Relaxed crystal structures

Mg2GeO4 (P-3m1), relaxed in r2SCAN:
{"group": "P-3m1", "cell": {"a": 5.994, "c": 4.941}, "sites": [["Mg", "1a", 0, 0, 0], ["Mg", "3f", 0.5, 0, 0.5], ["Ge", "2d", "1/3", "2/3", 0.063], ["O", "2d", "1/3", "2/3", 0.7124], ["O", "6i", 0.1818, 0.8182, 0.231]]}

Ca2GeO4 (P-3m1), relaxed in r2SCAN:
{"group": "P-3m1", "cell": {"a": 6.674, "c": 5.296}, "sites": [["Ca", "1a", 0, 0, 0], ["Ca", "3f", 0.5, 0, 0.5], ["Ge", "2d", "1/3", "2/3", 0.0681], ["O", "2d", "1/3", "2/3", 0.7395], ["O", "6i", 0.1936, 0.8064, 0.2131]]}

Ca2SiO4 (P-3m1), relaxed in r2SCAN:
{"group": "P-3m1", "cell": {"a": 6.617, "c": 5.141}, "sites": [["Ca", "1a", 0, 0, 0], ["Ca", "3f", 0.5, 0, 0.5], ["Si", "2d", "1/3", "2/3", 0.0718], ["O", "2d", "1/3", "2/3", 0.7561], ["O", "6i", 0.2006, 0.7994, 0.2024]]}

Sr2SiO4 (P-3m1), relaxed in r2SCAN:
{"group": "P-3m1", "cell": {"a": 7.042, "c": 5.353}, "sites": [["Sr", "1a", 0, 0, 0], ["Sr", "3f", 0.5, 0, 0.5], ["Si", "2d", "1/3", "2/3", 0.0689], ["O", "2d", "1/3", "2/3", 0.7648], ["O", "6i", 0.2074, 0.7926, 0.1898]]}

Sr2GeO4 (P-3m1), relaxed in r2SCAN:
{"group": "P-3m1", "cell": {"a": 7.101, "c": 5.509}, "sites": [["Sr", "1a", 0, 0, 0], ["Sr", "3f", 0.5, 0, 0.5], ["Ge", "2d", "1/3", "2/3", 0.0678], ["O", "2d", "1/3", "2/3", 0.7508], ["O", "6i", 0.2003, 0.7997, 0.2012]]}
